Relaxed structures from a DFT study of interstitial H near the interface of amorphous HfO2 on amorphous InGa3Zn2O8

They can include metastable forms and reference structures, such as a clean host or a free molecule. Learned potentials proposed many of the starting structures, and made any amorphous part.

A periodic cell (Ga60HHf80In20O320Zn40, charge -1), relaxed in HSE06:
521
Lattice="11 11 0 -11 11 0 0 0 25.96" pbc="T T T"
O -4.739 8.422 0.015
Ga 0.843 4.852 0.154
Ga 0.861 15.85 0.157
O 0.624 1.337 0.393
O 0.643 12.348 0.395
Ga 1.789 9.392 0.543
Ga -9.225 9.37 0.568
O 4.488 5.95 0.719
O -6.674 11.045 0.674
O 4.291 11.03 0.652
O 4.497 16.768 0.734
O 0.474 8.116 0.849
O 0.468 19.09 0.843
O -0.73 5.857 0.925
O -7.573 8.49 0.911
O 3.428 8.527 0.883
O -0.738 16.842 0.921
Zn 4.748 12.922 0.991
Zn -6.285 13.002 1.033
In -1.25 2.439 1.109
In -1.259 13.431 1.075
H -6.821 14.68 1.086
O -3.279 9.964 1.312
O 7.7 9.986 1.284
O 1.821 5.498 1.638
O 1.815 16.515 1.643
O -3.825 5.865 1.706
Zn 7.019 7.914 1.738
Zn -3.716 11.836 1.671
Zn 7.279 11.864 1.696
O -3.86 16.772 1.673
Zn -3.936 7.977 1.786
In -1.207 9.802 1.832
In 9.745 9.793 1.831
O -10.006 10.356 1.965
O 1.045 10.381 1.958
Zn -5.395 15.5 1.985
Ga -6.52 9.794 2.094
Ga 4.483 9.793 2.071
Ga 1.394 12.297 2.148
O -4.665 13.522 2.115
O 6.194 13.642 2.139
Zn 5.681 15.603 2.068
Ga 0.516 6.764 2.247
Ga -9.643 12.265 2.174
O 3.143 13.035 2.196
Ga 0.493 17.758 2.247
O -7.914 12.902 2.325
O -2.063 18.758 2.326
O 0.56 3.006 2.388
In 3.463 6.791 2.42
O -1.993 7.777 2.357
O 0.596 14.034 2.39
O -2.127 3.737 2.523
Ga -2.106 5.62 2.533
O -1.607 11.85 2.465
O 9.326 11.857 2.479
Ga -2.144 16.614 2.511
In 3.449 17.776 2.45
Zn 2.712 3.814 2.632
O -2.041 14.727 2.568
Zn 2.585 14.851 2.702
O -5.795 8.065 2.858
O 5.208 8.099 2.854
O -5.263 11.008 3.018
O 5.768 11.065 2.978
O 1.723 7.844 3.132
O 1.696 18.828 3.14
O 4.251 4.966 3.387
O 4.199 15.915 3.369
O -0.395 5.777 3.53
O -7.687 10.096 3.496
O 3.343 10.173 3.476
O -0.44 16.809 3.535
Zn -3.44 13.886 3.601
Zn 7.526 13.907 3.596
Ga -9.522 9.627 3.737
Ga 1.516 9.65 3.726
Zn 4.042 12.019 3.705
Zn -6.986 11.932 3.775
Ga 0.204 4.061 3.878
Ga 0.102 15.07 3.862
O -0.704 9.627 3.984
O -0.761 20.61 3.97
O -9.876 11.703 4.12
O 1.169 11.753 4.093
O -2.798 6.037 4.308
O -2.847 17.03 4.284
O 1.936 4.254 4.525
In -1.962 7.955 4.495
Ga -4.257 10.627 4.472
Ga 6.722 10.638 4.465
In -0.916 11.781 4.497
In 10.053 11.777 4.508
In -1.999 18.937 4.483
O 1.846 15.295 4.563
Ga -5.58 7.867 4.707
Ga 5.406 7.864 4.705
O -3.918 8.861 4.69
O 7.058 8.876 4.706
O 3.465 6.925 4.894
O 3.46 17.899 4.891
O -0.738 2.962 5.026
O -2.97 11.924 4.954
O 8.006 11.938 4.956
O -0.767 13.953 5.038
Ga 3.468 5.076 5.14
O -4.397 14.539 5.096
O 6.611 14.563 5.105
Ga 3.418 16.053 5.155
O 3.675 12.971 5.281
O -7.319 12.881 5.358
Ga -3.811 16.178 5.546
Ga -3.783 5.195 5.558
O 1.603 9.3 5.585
O 1.566 20.267 5.592
O -5.106 6.434 5.718
O 5.883 6.434 5.721
O -5.123 11.208 5.991
O 5.843 11.234 5.972
In -9.131 12.214 6.041
In 1.898 12.252 6.02
Ga 2.75 8.034 6.143
Ga 2.745 19.023 6.133
Zn -5.948 13.897 6.172
Zn 5.059 13.916 6.166
O -6.442 8.686 6.341
O 4.56 8.691 6.358
O -1.306 18.884 6.445
O -1.279 7.898 6.455
O -0.229 0.305 6.575
O -0.206 11.322 6.568
Zn 0 9.322 6.679
Zn -0.024 20.302 6.697
Ga -0.564 3.398 6.792
O 4.065 4.532 6.825
Ga -3.563 12.09 6.76
Ga 7.416 12.091 6.761
Ga -0.559 14.393 6.799
O 4.051 15.533 6.83
Ga -6.275 10.372 7.114
Ga 4.726 10.376 7.115
O 1.024 2.618 7.329
O -0.461 5.141 7.287
O -3.057 5.186 7.279
O 1.043 13.637 7.32
O -0.473 16.135 7.302
O -3.07 16.178 7.265
Zn -5.351 7.234 7.412
Zn 5.649 7.237 7.414
O -7.998 10.962 7.396
O 3.014 11.007 7.39
O -1.926 2.333 7.57
Ga -1.879 6.609 7.618
O -4.686 13.311 7.575
O -1.916 13.325 7.579
O 6.305 13.319 7.575
Ga -1.891 17.597 7.614
O 2.036 7.426 7.719
O 2.045 18.416 7.718
O -2.709 10.761 7.805
O 8.277 10.767 7.801
O -3.605 7.643 8.232
O 7.39 7.64 8.24
Ga -1.101 11.647 8.199
Ga 9.883 11.659 8.197
Zn 0.923 5.888 8.276
Zn 0.918 16.891 8.276
O -5.244 10.379 8.62
O 5.761 10.392 8.615
In -3.32 3.604 8.676
O 0.406 9.796 8.666
In -3.319 14.601 8.673
O 0.404 20.78 8.67
Ga 4.208 4.668 8.757
Ga 4.204 15.669 8.763
O -6.458 6.654 8.891
O 4.538 6.655 8.892
Ga -3.562 9.409 8.856
Ga 7.434 9.409 8.857
Ga -8.812 10.316 8.916
Ga 2.192 10.337 8.901
Zn 1.775 2.65 9.022
Zn 1.774 13.655 9.023
O -0.804 6.887 9.212
Zn -5.534 12.538 9.185
Zn 5.464 12.54 9.188
O -7.235 13.878 9.153
O 3.766 13.878 9.156
O -0.814 17.888 9.209
Ga 2.846 7.387 9.45
Ga 2.846 18.38 9.453
O 2.366 5.46 9.597
O -7.556 9.164 9.611
O 3.445 9.176 9.589
O -4.992 15.634 9.555
O 6.008 15.635 9.556
O 2.367 16.457 9.599
Ga -0.276 8.68 10.012
O -9.053 11.769 9.972
O 1.949 11.777 9.972
O -1.101 11.988 10.031
O 9.893 11.989 10.028
Ga -0.286 19.675 10.014
O -2.051 9.31 10.126
O 8.941 9.314 10.126
O -3.828 13.057 10.097
O 7.171 13.058 10.096
In -4.68 6.638 10.188
In 6.318 6.637 10.189
O -2.134 4.154 10.443
O -2.139 15.156 10.442
O -4.572 8.828 10.484
O 6.42 8.829 10.483
O 1.335 7.819 10.606
O 1.326 18.812 10.606
Ga -1.446 5.86 10.68
Ga -6.132 9.887 10.669
Ga 4.861 9.887 10.67
Ga -1.45 16.861 10.678
O 1.127 3.143 10.764
O -6.18 11.708 10.773
O 4.823 11.706 10.778
O 1.122 14.147 10.762
Ga -2.694 11.941 11.013
Ga 8.303 11.941 11.015
Zn -10.528 11.44 11.126
Zn 0.478 11.443 11.13
O -2.857 6.847 11.169
In -7.696 12.995 11.207
In 3.309 12.998 11.206
O -2.859 17.851 11.171
Ga 1.845 4.806 11.401
Ga 1.841 15.805 11.405
Zn -3.754 14.479 11.567
Zn 7.252 14.481 11.568
O 3.531 4.014 11.704
O -0.024 5.319 11.693
Ga -3.044 8.805 11.675
Ga 7.949 8.806 11.675
O 3.531 15.016 11.703
O -0.029 16.321 11.693
O -5.907 6.668 11.871
O 5.094 6.662 11.875
O 0.096 9.597 11.852
O 0.088 20.596 11.851
In -0.71 3.145 12.043
In -0.714 14.147 12.039
O -3.303 10.687 12.203
O 7.691 10.688 12.206
O -6.457 9.382 12.389
O 4.526 9.37 12.384
Ga 4.727 5.049 12.538
Ga 1.139 8.03 12.495
O -2.629 13.103 12.5
O 8.373 13.102 12.501
Ga 4.727 16.055 12.532
Ga 1.135 19.031 12.492
O -0.004 1.287 12.813
O 2.112 6.314 12.823
O -0.005 12.291 12.815
O 2.11 17.316 12.82
O -8.179 11.948 12.928
O 2.819 11.947 12.922
O -4.774 15.108 12.985
O 6.225 15.112 12.978
Zn -5.296 8.057 13.187
Zn 5.698 8.055 13.187
O 1.274 3.71 13.347
O 1.278 14.717 13.34
O -0.4 7.402 13.409
O -3.39 8.241 13.362
O 7.604 8.245 13.362
O -0.403 18.404 13.409
Zn -0.603 10.415 13.465
Zn 10.399 10.414 13.468
Zn -7.541 10.218 13.623
Zn 3.458 10.221 13.623
O -1.291 4.202 13.814
O -1.288 15.2 13.814
Hf 0.26 5.516 13.875
Hf 0.258 16.519 13.873
O 2.113 19.615 14.048
Hf 1.566 1.928 14.109
O 2.116 8.612 14.053
Hf -3.578 11.798 14.088
Hf 7.423 11.795 14.091
Hf 1.569 12.936 14.103
O 4.307 5.239 14.384
O 4.307 16.244 14.378
Zn -2.071 7.46 14.529
Zn -2.074 18.463 14.527
Hf 3.188 6.924 14.713
O -2.062 10.682 14.721
O 8.94 10.681 14.725
O -5.262 13.023 14.723
O 5.741 13.021 14.715
Hf 3.186 17.929 14.708
O -6.07 7.935 14.966
O 4.932 7.932 14.97
Hf 5.746 15.014 15.049
O -10.449 10.804 15.058
O 0.551 10.799 15.054
Hf -5.253 15.013 15.059
O -4.865 10.611 15.265
O 6.138 10.61 15.272
O -2.52 13.128 15.332
O 8.479 13.128 15.336
O 1.668 5.682 15.369
O 1.669 16.683 15.364
O -7.693 10.569 15.524
O 3.314 10.574 15.521
O -7.969 13.428 15.503
O 3.038 13.436 15.493
O -3.662 5.046 15.598
O -0.913 5.94 15.618
O -3.659 16.043 15.603
O -0.914 16.942 15.616
O 0.399 2.201 15.759
Hf -1.853 4.079 15.815
O 0.407 13.201 15.754
Hf -1.851 15.078 15.815
Hf -1.046 11.848 16.099
Hf 9.95 11.848 16.107
Hf -6.392 11.974 16.114
Hf 4.611 11.981 16.111
O -3.031 7.892 16.153
Hf -9.418 9.46 16.162
Hf 1.584 9.455 16.155
O -3.031 18.899 16.151
Hf 6.172 8.848 16.433
Hf -4.826 8.852 16.429
O 2.724 7.679 16.602
O 2.717 18.684 16.598
O 0.008 8.105 16.711
O 0.005 19.107 16.709
O 5.417 14.944 17.035
O -5.582 14.954 17.049
O -0.036 4.115 17.065
Hf 0.686 6.197 17.085
Hf 1.839 13.991 17.146
O -0.029 15.119 17.059
Hf 0.687 17.2 17.079
Hf 1.831 2.985 17.154
O -0.89 10.379 17.486
O 10.118 10.379 17.493
O -5.504 7.176 17.55
O 5.5 7.165 17.56
O -5.053 12.198 17.603
O 5.95 12.196 17.61
O -2.547 4.268 17.724
Hf -1.86 8.49 17.744
O -2.537 15.272 17.725
Hf -1.86 19.49 17.743
Hf -4.143 5.608 17.812
Hf -4.14 16.593 17.83
O -1.467 1.829 17.881
O -6.056 9.7 17.907
O -3.51 9.683 17.901
O 4.947 9.686 17.922
O 7.492 9.686 17.902
O -8.842 10.097 17.898
O 2.153 10.106 17.882
O -1.456 12.837 17.866
O -7.498 12.879 17.889
O 3.506 12.876 17.877
O 2.183 4.826 18.009
O 2.185 15.832 18.005
Hf -7.305 8.077 18.438
Hf 3.701 8.052 18.446
O 1.065 12.775 18.543
O 1.058 1.769 18.553
O -2.754 6.838 18.682
O -2.748 17.842 18.682
Hf -5.721 13.82 18.812
Hf 5.279 13.829 18.803
Hf -0.934 3.641 18.912
O -0.24 5.758 18.915
Hf -0.92 14.649 18.907
O -0.23 16.768 18.913
O 1.672 7.504 18.986
O 1.673 18.52 18.991
Hf -4.582 10.94 19.215
Hf 6.41 10.931 19.214
Hf -0.914 11.418 19.238
Hf 10.081 11.412 19.249
Hf -8.308 11.501 19.324
Hf 2.678 11.497 19.307
O 6.106 15.739 19.433
O -0.859 8.426 19.543
O -4.855 15.706 19.458
O -0.855 19.443 19.543
O 3.846 6.42 19.684
O 3.845 17.437 19.657
O -4.065 13.076 19.761
O 6.915 13.087 19.797
Hf 1.778 5.615 19.923
Hf 1.788 16.627 19.918
O -6.358 11.926 19.966
O 4.63 11.935 19.972
O -7.725 9.42 20.091
O 3.265 9.412 20.078
O -2.621 10.799 20.102
O 8.366 10.803 20.107
O -10.213 10.795 20.186
O 0.784 10.777 20.163
O 0.743 3.885 20.312
O -2.123 4.519 20.287
O 0.75 14.899 20.318
O -2.106 15.534 20.283
O -1.108 2.067 20.444
O -1.092 13.074 20.421
O 4.194 14.45 20.43
Hf -1.537 6.505 20.452
Hf 0.97 8.763 20.512
O -6.768 14.44 20.471
Hf -1.532 17.517 20.453
Hf 0.975 19.777 20.512
O -4.851 9.763 20.928
O 6.14 9.756 20.923
O -8.605 12.609 21.128
O 2.369 12.6 21.115
Hf 4.708 5.325 21.25
Hf -3.451 14.312 21.23
Hf 4.734 16.338 21.186
O 0.41 6.786 21.265
O -2.939 7.697 21.319
Hf 7.568 14.288 21.272
O 0.418 17.802 21.267
O -2.948 18.696 21.317
Hf 0.58 2.263 21.517
Hf 0.572 13.281 21.522
O 2.642 5.577 21.75
O 2.662 16.615 21.743
Hf -2.89 9.641 21.799
Hf 8.1 9.637 21.801
Hf -6.62 9.078 21.877
Hf 4.366 9.069 21.864
O -0.717 9.466 21.933
O -0.732 20.471 21.928
O -4.375 4.934 21.984
O -5.718 7.202 22.005
O 5.271 7.2 22.034
Hf 4.204 13.024 21.997
O -4.381 15.937 22.007
O 2.283 8.43 22.127
Hf -6.782 13.037 22.053
O 2.284 19.458 22.144
O -4.758 13.143 22.445
O -1.882 5.741 22.5
O -6.761 10.986 22.544
O 4.236 10.99 22.511
O 6.209 13.172 22.501
O -1.864 16.762 22.498
O -2.284 13.842 22.827
O -2.325 2.809 22.9
O 4.232 14.992 22.895
Hf -3.773 6.707 22.954
O -6.783 14.979 22.956
Hf -3.77 17.702 22.962
O 0.455 3.444 23.106
Hf 1.639 6.763 23.086
O 0.514 14.468 23.114
Hf 1.636 17.788 23.074
O 0.443 0.922 23.223
O 0.424 11.946 23.226
O -3.833 8.743 23.458
O 7.154 8.741 23.461
O -2.32 10.767 23.471
O 8.674 10.756 23.481
Hf -0.324 10.155 23.738
Hf -0.342 21.151 23.735
Hf -1.33 4.345 23.821
Hf -1.295 15.348 23.8
O 0.366 8.22 23.985
O -6.736 8.938 24.02
O 4.229 8.972 23.988
O 3.174 12.731 24.001
O 0.339 19.216 23.973
O -7.829 12.714 24.055
Hf -3.823 13.173 24.337
O 3.109 6.361 24.382
Hf 7.09 13.24 24.402
O 3.094 17.377 24.41
O 0.278 5.794 24.48
O -5.222 5.995 24.469
O 5.795 5.964 24.48
O 0.304 16.797 24.489
Hf -7.051 10.876 24.592
Hf 3.934 10.888 24.554
Hf 1.262 2.17 24.675
O -4.892 11.3 24.662
O 6.081 11.338 24.68
Hf 1.281 13.167 24.673
O -2.574 6.725 24.754
Hf 4.135 15.509 24.774
O -2.578 17.691 24.756
Hf 4.174 4.449 24.887
O -2.993 4.001 24.974
O -9.062 10.313 24.985
O 1.907 10.352 24.955
O -2.88 14.926 24.993
Hf -3.488 9.95 25.135
Hf 7.492 9.961 25.133
O -5.424 14.003 25.215
Hf 4.623 7.48 25.311
O 2.266 3.852 25.378
Hf -0.81 7.368 25.383
Hf -6.38 7.48 25.367
O 5.413 14.036 25.401
Hf -0.823 18.358 25.382
O -0.357 3.494 25.515
O -1.386 9.432 25.483
O -0.308 14.487 25.505
O 2.333 14.827 25.458
O -1.404 20.423 25.49
Zn -3.774 5.536 25.798
Zn -3.754 16.438 25.766
O -2.735 12.28 25.856
O 8.202 12.363 25.889
O 6.255 8.441 25.953
